Relaxed structures: C2/m TaSb2(001) on Fm-3m Ag(111)

5 cells of TaSb2(001) on 13 of Ag(111), with [100] along [3-41]; the film is strained by +1.6% and −1.8% in the plane and +0.1% along its normal. The learned potential PET-MAD placed the film on the substrate, for up to three pairs of terminations. DFT then relaxed up to 6 Å on each side of the interface, with the rest of the substrate held and the rest of the film rigid, and the same atoms of each slab alone.

The interface (65 Ag, 40 Sb and 20 Ta atoms), relaxed in r2SCAN+rVV10:
125
Lattice="-2.8869 10.0004 0 -7.2172 -7.5003 0 0 0 38.4" pbc="T T F"
Ag -7.216 -5.835 7.112
Ag -5.772 -3.334 7.112
Ag -7.216 -0.834 7.112
Ag -4.329 -0.834 7.112
Ag -1.442 -0.834 7.112
Ag -8.659 1.666 7.112
Ag -5.772 1.666 7.112
Ag -2.886 1.666 7.112
Ag -7.216 4.166 7.112
Ag -4.329 4.166 7.112
Ag -1.442 4.166 7.112
Ag -5.772 6.666 7.112
Ag -2.886 6.666 7.112
Ag -5.773 -5.004 9.472
Ag -7.216 -2.504 9.472
Ag -4.329 -2.504 9.472
Ag -8.659 -0.004 9.472
Ag -5.773 -0.004 9.472
Ag -2.886 -0.004 9.472
Ag -7.216 2.496 9.472
Ag -4.329 2.496 9.472
Ag -1.442 2.496 9.472
Ag -5.773 4.996 9.472
Ag -2.886 4.996 9.472
Ag -4.329 7.497 9.472
Ag -2.886 9.997 9.472
Ag -7.217 -4.167 11.821
Ag -4.33 -4.167 11.821
Ag -8.661 -1.667 11.821
Ag -5.774 -1.667 11.821
Ag -2.887 -1.667 11.821
Ag -7.217 0.833 11.821
Ag -4.33 0.833 11.821
Ag -1.443 0.833 11.821
Ag -8.661 3.334 11.821
Ag -5.774 3.334 11.821
Ag -2.887 3.334 11.821
Ag -4.33 5.834 11.821
Ag -2.887 8.334 11.821
Ag -7.235 -5.816 14.14
Ag -8.634 1.679 14.145
Ag -1.423 4.169 14.136
Ag -2.918 6.687 14.144
Ag -5.755 -3.321 14.186
Ag -7.216 -0.823 14.154
Ag -4.32 -0.821 14.201
Ag -1.433 -0.845 14.151
Ag -5.778 1.675 14.22
Ag -2.914 1.684 14.173
Ag -7.208 4.178 14.182
Ag -4.321 4.16 14.172
Ag -5.792 6.682 14.213
Ag -10.084 2.519 16.426
Ag -2.837 5.02 16.434
Ag -5.832 -4.987 16.511
Ag -7.249 -2.468 16.504
Ag -8.7 0.026 16.456
Ag -2.806 0.015 16.506
Ag -1.478 2.532 16.498
Ag -4.399 -2.427 16.616
Ag -5.839 -0.003 16.584
Ag -4.392 2.499 16.609
Ag -7.287 2.576 16.593
Ag -5.743 4.991 16.552
Ag -4.372 7.504 16.589
Ta -7.63 -1.011 18.898
Ta -4.168 0.018 18.909
Ta -0.782 0.986 18.882
Ta -7.293 4.505 18.904
Ta -3.962 5.506 18.89
Sb -6.816 -3.898 19.128
Sb -3.078 2.655 19.149
Sb -2.785 8.119 19.094
Sb -3.37 -2.842 19.213
Sb -6.531 1.627 19.188
Sb -5.704 -1.283 20.937
Sb -2.234 -0.283 20.947
Sb -8.883 3.218 20.889
Sb -1.953 5.218 20.899
Sb -5.411 4.217 20.968
Ta -4.893 -4.132 21.397
Ta -8.053 0.368 21.377
Ta -4.606 1.364 21.405
Ta -1.117 2.365 21.375
Ta -4.304 6.861 21.393
Sb -6.862 -3.752 23.436
Sb -3.397 -2.752 23.436
Sb -6.573 1.748 23.436
Sb -3.108 2.748 23.436
Sb -2.82 8.248 23.436
Sb -7.653 -1.098 23.912
Sb -4.189 -0.098 23.912
Sb -0.724 0.902 23.912
Sb -7.364 4.402 23.912
Sb -3.9 5.402 23.912
Ta -6.459 -5.216 25.908
Ta -6.17 0.284 25.908
Ta -2.706 1.284 25.908
Ta -5.881 5.784 25.908
Ta -2.417 6.784 25.908
Sb -5.325 -2.564 26.471
Sb -1.861 -1.564 26.471
Sb -8.501 1.937 26.471
Sb -5.037 2.936 26.471
Sb -1.572 3.937 26.471
Sb -7.7 -0.892 28.107
Sb -4.235 0.108 28.107
Sb -0.771 1.108 28.107
Sb -7.411 4.608 28.107
Sb -3.947 5.608 28.107
Ta -6.871 -3.737 28.626
Ta -3.407 -2.737 28.626
Ta -6.583 1.763 28.626
Ta -3.119 2.763 28.626
Ta -2.83 8.264 28.626
Sb -5.418 -2.291 30.655
Sb -1.954 -1.291 30.655
Sb -8.594 2.209 30.655
Sb -5.13 3.209 30.655
Sb -1.665 4.209 30.655
Sb -6.533 -4.917 31.289
Sb -6.245 0.583 31.289
Sb -2.78 1.583 31.289
Sb -5.956 6.083 31.289
Sb -2.492 7.083 31.289

The strained slab of C2/m TaSb2(001) alone (40 Sb and 20 Ta atoms), relaxed in r2SCAN+rVV10:
60
Lattice="-2.8869 10.0004 0 -7.2172 -7.5003 0 0 0 25.6" pbc="T T F"
Sb -6.847 -3.818 6.565
Sb -3.383 -2.817 6.564
Sb -6.558 1.683 6.564
Sb -3.094 2.683 6.565
Sb -2.805 8.183 6.566
Ta -7.692 -0.896 6.692
Ta -4.228 0.104 6.693
Ta -0.764 1.104 6.692
Ta -7.403 4.605 6.693
Ta -3.939 5.605 6.692
Sb -5.704 -1.288 8.59
Sb -2.24 -0.288 8.59
Sb -8.88 3.212 8.59
Sb -5.415 4.212 8.59
Sb -1.951 5.212 8.59
Ta -4.886 -4.122 9.008
Ta -8.061 0.378 9.008
Ta -4.597 1.379 9.008
Ta -1.133 2.379 9.008
Ta -4.308 6.879 9.008
Sb -6.867 -3.734 11.075
Sb -3.402 -2.734 11.075
Sb -6.578 1.766 11.075
Sb -3.114 2.766 11.075
Sb -2.825 8.266 11.075
Sb -7.658 -1.08 11.551
Sb -4.194 -0.08 11.551
Sb -0.73 0.92 11.551
Sb -7.369 4.42 11.551
Sb -3.905 5.42 11.551
Ta -6.464 -5.198 13.547
Ta -6.175 0.302 13.547
Ta -2.711 1.302 13.547
Ta -5.886 5.802 13.547
Ta -2.422 6.802 13.547
Sb -5.33 -2.546 14.11
Sb -1.866 -1.546 14.11
Sb -8.506 1.955 14.11
Sb -5.041 2.955 14.11
Sb -1.577 3.955 14.11
Sb -7.705 -0.874 15.746
Sb -4.24 0.126 15.746
Sb -0.776 1.126 15.746
Sb -7.416 4.626 15.746
Sb -3.952 5.626 15.746
Ta -6.877 -3.719 16.265
Ta -3.412 -2.719 16.265
Ta -6.588 1.781 16.265
Ta -3.124 2.781 16.265
Ta -2.835 8.282 16.265
Sb -5.423 -2.273 18.295
Sb -1.959 -1.273 18.295
Sb -8.599 2.227 18.295
Sb -5.135 3.227 18.295
Sb -1.67 4.227 18.295
Sb -6.538 -4.899 18.928
Sb -6.25 0.601 18.928
Sb -2.785 1.601 18.928
Sb -5.961 6.101 18.928
Sb -2.497 7.101 18.928

The interface (65 Ag, 40 Sb and 20 Ta atoms), relaxed in r2SCAN+rVV10:
125
Lattice="-2.8869 10.0004 0 -7.2172 -7.5003 0 0 0 40.32" pbc="T T F"
Ag -7.216 -5.835 7.439
Ag -5.772 -3.334 7.439
Ag -7.216 -0.834 7.439
Ag -4.329 -0.834 7.439
Ag -1.442 -0.834 7.439
Ag -8.659 1.666 7.439
Ag -5.772 1.666 7.439
Ag -2.886 1.666 7.439
Ag -7.216 4.166 7.439
Ag -4.329 4.166 7.439
Ag -1.442 4.166 7.439
Ag -5.772 6.666 7.439
Ag -2.886 6.666 7.439
Ag -5.773 -5.004 9.798
Ag -7.216 -2.504 9.798
Ag -4.329 -2.504 9.798
Ag -8.659 -0.004 9.798
Ag -5.773 -0.004 9.798
Ag -2.886 -0.004 9.798
Ag -7.216 2.496 9.798
Ag -4.329 2.496 9.798
Ag -1.442 2.496 9.798
Ag -5.773 4.996 9.798
Ag -2.886 4.996 9.798
Ag -4.329 7.497 9.798
Ag -2.886 9.997 9.798
Ag -7.217 -4.167 12.148
Ag -4.33 -4.167 12.148
Ag -8.661 -1.667 12.148
Ag -5.774 -1.667 12.148
Ag -2.887 -1.667 12.148
Ag -7.217 0.833 12.148
Ag -4.33 0.833 12.148
Ag -1.443 0.833 12.148
Ag -8.661 3.334 12.148
Ag -5.774 3.334 12.148
Ag -2.887 3.334 12.148
Ag -4.33 5.834 12.148
Ag -2.887 8.334 12.148
Ag -7.189 -5.829 14.542
Ag -5.779 -3.365 14.489
Ag -7.19 -0.827 14.524
Ag -4.297 -0.838 14.498
Ag -1.419 -0.848 14.498
Ag -8.664 1.645 14.477
Ag -5.736 1.638 14.466
Ag -2.835 1.66 14.514
Ag -7.188 4.178 14.501
Ag -4.285 4.165 14.498
Ag -1.428 4.157 14.523
Ag -5.733 6.649 14.483
Ag -2.85 6.66 14.549
Ag -4.269 -2.629 16.721
Ag -7.137 2.419 16.701
Ag -7.179 -2.497 16.836
Ag -0.016 -0.001 16.847
Ag -4.264 2.421 16.768
Ag -8.611 0.005 16.949
Ag -5.72 -0.029 16.905
Ag -2.869 0.009 16.869
Ag -1.38 2.5 16.938
Ag -5.722 4.978 16.861
Ag -2.872 5.032 16.932
Ag -4.284 7.459 16.858
Ag -5.714 -5.068 16.979
Sb -5.239 -1.834 19.09
Sb -8.373 2.638 19.103
Sb -4.862 3.542 19.143
Sb -1.683 -1.092 19.185
Sb -1.351 4.257 19.235
Ta -0.246 0.441 21.047
Ta -7.181 -1.573 21.055
Ta -3.698 -0.553 21.058
Ta -6.875 3.956 21.056
Ta -3.394 4.927 21.057
Sb -6.059 1.082 21.54
Sb -5.766 6.579 21.542
Sb -2.292 7.576 21.529
Sb -6.333 -4.416 21.558
Sb -2.595 2.069 21.559
Sb -5.24 -1.76 23.18
Sb -1.772 -0.759 23.19
Sb -8.414 2.742 23.18
Sb -4.945 3.741 23.185
Sb -1.485 4.739 23.198
Ta -7.586 -0.117 23.741
Ta -4.127 0.879 23.745
Ta -0.657 1.887 23.743
Ta -3.834 6.389 23.736
Ta -7.292 5.381 23.75
Sb -6.393 -4.223 25.743
Sb -6.104 1.277 25.743
Sb -2.64 2.277 25.743
Sb -5.815 6.778 25.743
Sb -2.351 7.777 25.743
Sb -7.184 -1.569 26.218
Sb -3.72 -0.569 26.218
Sb -0.256 0.431 26.218
Sb -6.895 3.932 26.218
Sb -3.431 4.932 26.218
Ta -5.987 -5.689 28.236
Ta -5.698 -0.188 28.236
Ta -2.234 0.812 28.236
Ta -5.41 5.312 28.236
Ta -1.945 6.312 28.236
Sb -4.889 -3.007 28.676
Sb -8.064 1.494 28.676
Sb -4.6 2.494 28.676
Sb -1.136 3.494 28.676
Sb -4.311 7.994 28.676
Sb -7.212 -1.447 30.477
Sb -3.748 -0.447 30.477
Sb -0.283 0.554 30.477
Sb -6.923 4.054 30.477
Sb -3.459 5.054 30.477
Ta -6.414 -4.214 30.739
Ta -6.125 1.287 30.739
Ta -2.661 2.287 30.739
Ta -5.837 6.787 30.739
Ta -2.373 7.787 30.739
Sb -4.576 -4.099 32.827
Sb -7.752 0.401 32.827
Sb -4.287 1.401 32.827
Sb -0.823 2.402 32.827
Sb -3.999 6.902 32.827

The strained slab of C2/m TaSb2(001) alone (40 Sb and 20 Ta atoms), relaxed in r2SCAN+rVV10:
60
Lattice="-2.8869 10.0004 0 -7.2172 -7.5003 0 0 0 26.88" pbc="T T F"
Sb -5.481 -0.742 6.611
Sb -8.846 3.717 6.599
Sb -5.055 4.797 6.597
Sb -1.6 -1.354 6.678
Sb -1.236 4.18 6.667
Ta -7.167 -1.782 8.565
Ta -3.514 -0.73 8.575
Ta -0.253 0.14 8.597
Ta -6.813 3.812 8.576
Ta -3.185 4.71 8.579
Sb -5.998 0.995 8.938
Sb -6.301 -4.545 8.974
Sb -2.494 1.887 9.013
Sb -5.67 6.465 8.983
Sb -2.215 7.381 9.022
Sb -5.148 -1.959 10.623
Sb -8.339 2.53 10.656
Sb -4.835 3.546 10.655
Sb -1.706 -0.945 10.781
Sb -1.381 4.566 10.77
Ta -7.196 5.145 11.126
Ta -7.486 -0.312 11.169
Ta -4.044 0.687 11.166
Ta -0.577 1.682 11.169
Ta -3.736 6.19 11.18
Sb -6.304 -4.412 13.189
Sb -6.016 1.088 13.189
Sb -2.551 2.088 13.189
Sb -5.727 6.588 13.189
Sb -2.263 7.588 13.189
Sb -7.096 -1.758 13.665
Sb -3.632 -0.758 13.665
Sb -0.167 0.242 13.665
Sb -6.807 3.742 13.665
Sb -3.343 4.742 13.665
Ta -5.899 -5.878 15.682
Ta -5.61 -0.378 15.682
Ta -2.146 0.622 15.682
Ta -5.321 5.123 15.682
Ta -1.857 6.123 15.682
Sb -4.8 -3.196 16.123
Sb -7.976 1.304 16.123
Sb -4.511 2.304 16.123
Sb -1.047 3.304 16.123
Sb -4.223 7.805 16.123
Sb -7.123 -1.636 17.923
Sb -3.659 -0.636 17.923
Sb -0.195 0.364 17.923
Sb -6.835 3.865 17.923
Sb -3.37 4.865 17.923
Ta -6.326 -4.403 18.186
Ta -6.037 1.097 18.186
Ta -2.573 2.098 18.186
Ta -5.748 6.598 18.186
Ta -2.284 7.598 18.186
Sb -4.488 -4.288 20.274
Sb -7.663 0.212 20.274
Sb -4.199 1.212 20.274
Sb -0.735 2.212 20.274
Sb -3.91 6.713 20.274

The interface (65 Ag, 40 Sb and 20 Ta atoms), relaxed in r2SCAN+rVV10:
125
Lattice="-2.8869 10.0004 0 -7.2172 -7.5003 0 0 0 38.4" pbc="T T F"
Ag -7.216 -5.835 7.259
Ag -5.772 -3.334 7.259
Ag -7.216 -0.834 7.259
Ag -4.329 -0.834 7.259
Ag -1.442 -0.834 7.259
Ag -8.659 1.666 7.259
Ag -5.772 1.666 7.259
Ag -2.886 1.666 7.259
Ag -7.216 4.166 7.259
Ag -4.329 4.166 7.259
Ag -1.442 4.166 7.259
Ag -5.772 6.666 7.259
Ag -2.886 6.666 7.259
Ag -5.773 -5.004 9.618
Ag -7.216 -2.504 9.618
Ag -4.329 -2.504 9.618
Ag -8.659 -0.004 9.618
Ag -5.773 -0.004 9.618
Ag -2.886 -0.004 9.618
Ag -7.216 2.496 9.618
Ag -4.329 2.496 9.618
Ag -1.442 2.496 9.618
Ag -5.773 4.996 9.618
Ag -2.886 4.996 9.618
Ag -4.329 7.497 9.618
Ag -2.886 9.997 9.618
Ag -7.217 -4.167 11.968
Ag -4.33 -4.167 11.968
Ag -8.661 -1.667 11.968
Ag -5.774 -1.667 11.968
Ag -2.887 -1.667 11.968
Ag -7.217 0.833 11.968
Ag -4.33 0.833 11.968
Ag -1.443 0.833 11.968
Ag -8.661 3.334 11.968
Ag -5.774 3.334 11.968
Ag -2.887 3.334 11.968
Ag -4.33 5.834 11.968
Ag -2.887 8.334 11.968
Ag -7.204 -5.837 14.306
Ag -5.763 -3.315 14.327
Ag -7.217 -0.827 14.303
Ag -4.308 -0.827 14.301
Ag -1.423 -0.817 14.334
Ag -5.756 1.691 14.304
Ag -2.871 1.665 14.31
Ag -7.212 4.174 14.295
Ag -4.301 4.18 14.325
Ag -1.43 4.185 14.34
Ag -5.757 6.675 14.298
Ag -2.863 6.666 14.325
Ag -8.649 1.678 14.35
Ag -5.726 -4.986 16.622
Ag -5.727 0.005 16.568
Ag -1.412 2.513 16.62
Ag -5.76 4.989 16.605
Ag -4.313 7.502 16.618
Ag -7.212 -7.49 16.723
Ag -7.205 -2.463 16.696
Ag -4.324 -2.478 16.66
Ag -8.605 0.022 16.691
Ag -2.871 -0.018 16.683
Ag -7.203 2.543 16.675
Ag -4.321 2.504 16.655
Ag -2.879 4.992 16.73
Sb -6.921 -4.813 19.108
Sb -6.531 0.774 19.104
Sb -2.773 1.724 19.075
Sb -5.905 6.353 19.089
Sb -2.798 7.131 19.109
Sb -4.038 -1.026 19.522
Sb -7.204 3.519 19.524
Sb -7.467 -2.073 19.592
Sb -0.477 -0.169 19.632
Sb -3.69 4.328 19.606
Ta -5.998 -0.685 21.543
Ta -2.516 0.303 21.547
Ta -5.691 4.813 21.53
Ta -6.288 -6.195 21.562
Ta -2.248 5.787 21.572
Sb -5.166 -3.547 22.087
Sb -8.352 0.946 22.11
Sb -4.876 1.951 22.097
Sb -1.419 2.943 22.131
Sb -4.591 7.448 22.131
Sb -7.522 -1.867 23.733
Sb -4.068 -0.865 23.724
Sb -0.6 0.131 23.741
Sb -7.234 3.636 23.719
Sb -3.784 4.629 23.742
Ta -6.706 -4.735 24.283
Ta -6.418 0.765 24.283
Ta -2.953 1.765 24.283
Ta -6.129 6.265 24.283
Ta -2.665 7.265 24.283
Sb -5.221 -3.357 26.282
Sb -8.397 1.143 26.282
Sb -4.932 2.143 26.282
Sb -1.468 3.143 26.282
Sb -4.644 7.644 26.282
Sb -6.301 -6.203 26.757
Sb -6.013 -0.703 26.757
Sb -2.548 0.297 26.757
Sb -5.724 4.798 26.757
Sb -2.26 5.798 26.757
Ta -4.814 -4.825 28.79
Ta -7.99 -0.325 28.79
Ta -4.526 0.675 28.79
Ta -1.061 1.675 28.79
Ta -4.237 6.176 28.79
Sb -7.183 -3.123 29.218
Sb -3.719 -2.123 29.218
Sb -6.894 2.377 29.218
Sb -3.43 3.377 29.218
Sb -3.141 8.877 29.218
Ta -5.207 -3.465 31.148
Ta -8.382 1.035 31.148
Ta -4.918 2.035 31.148
Ta -1.454 3.035 31.148
Ta -4.629 7.535 31.148
Sb -6.338 -6.064 31.162
Sb -6.049 -0.563 31.162
Sb -2.585 0.437 31.162
Sb -5.76 4.937 31.162
Sb -2.296 5.937 31.162

The strained slab of C2/m TaSb2(001) alone (40 Sb and 20 Ta atoms), relaxed in r2SCAN+rVV10:
60
Lattice="-2.8869 10.0004 0 -7.2172 -7.5003 0 0 0 25.6" pbc="T T F"
Sb -6.603 -5.067 6.675
Sb -6.31 0.436 6.675
Sb -2.841 1.437 6.675
Sb -6.019 5.936 6.675
Sb -2.555 6.934 6.674
Sb -7.43 -2.159 7.4
Sb -3.967 -1.157 7.397
Sb -0.501 -0.162 7.401
Sb -7.143 3.344 7.397
Sb -3.678 4.341 7.4
Ta -6.272 -6.169 9.338
Ta -5.983 -0.668 9.338
Ta -2.519 0.332 9.338
Ta -5.694 4.832 9.338
Ta -2.23 5.832 9.338
Sb -5.162 -3.528 9.864
Sb -8.338 0.972 9.864
Sb -4.873 1.973 9.864
Sb -1.409 2.972 9.865
Sb -4.585 7.473 9.864
Sb -7.524 -1.843 11.508
Sb -4.06 -0.843 11.507
Sb -0.596 0.157 11.508
Sb -7.236 3.657 11.508
Sb -3.772 4.657 11.508
Ta -6.701 -4.704 12.048
Ta -6.413 0.796 12.048
Ta -2.948 1.796 12.048
Ta -6.124 6.296 12.048
Ta -2.66 7.296 12.048
Sb -5.216 -3.325 14.047
Sb -8.392 1.175 14.047
Sb -4.927 2.175 14.047
Sb -1.463 3.175 14.047
Sb -4.639 7.675 14.047
Sb -6.296 -6.171 14.523
Sb -6.008 -0.671 14.523
Sb -2.543 0.329 14.523
Sb -5.719 4.829 14.523
Sb -2.255 5.829 14.523
Ta -4.809 -4.794 16.556
Ta -7.985 -0.293 16.556
Ta -4.521 0.707 16.556
Ta -1.056 1.707 16.556
Ta -4.232 6.207 16.556
Sb -7.178 -3.092 16.984
Sb -3.713 -2.092 16.984
Sb -6.889 2.408 16.984
Sb -3.425 3.408 16.984
Sb -3.136 8.909 16.984
Sb -6.333 -6.032 18.928
Ta -5.202 -3.434 18.914
Sb -6.044 -0.532 18.928
Sb -2.58 0.468 18.928
Ta -8.377 1.066 18.914
Ta -4.913 2.066 18.914
Ta -1.449 3.066 18.914
Sb -5.755 4.968 18.928
Sb -2.291 5.968 18.928
Ta -4.624 7.567 18.914
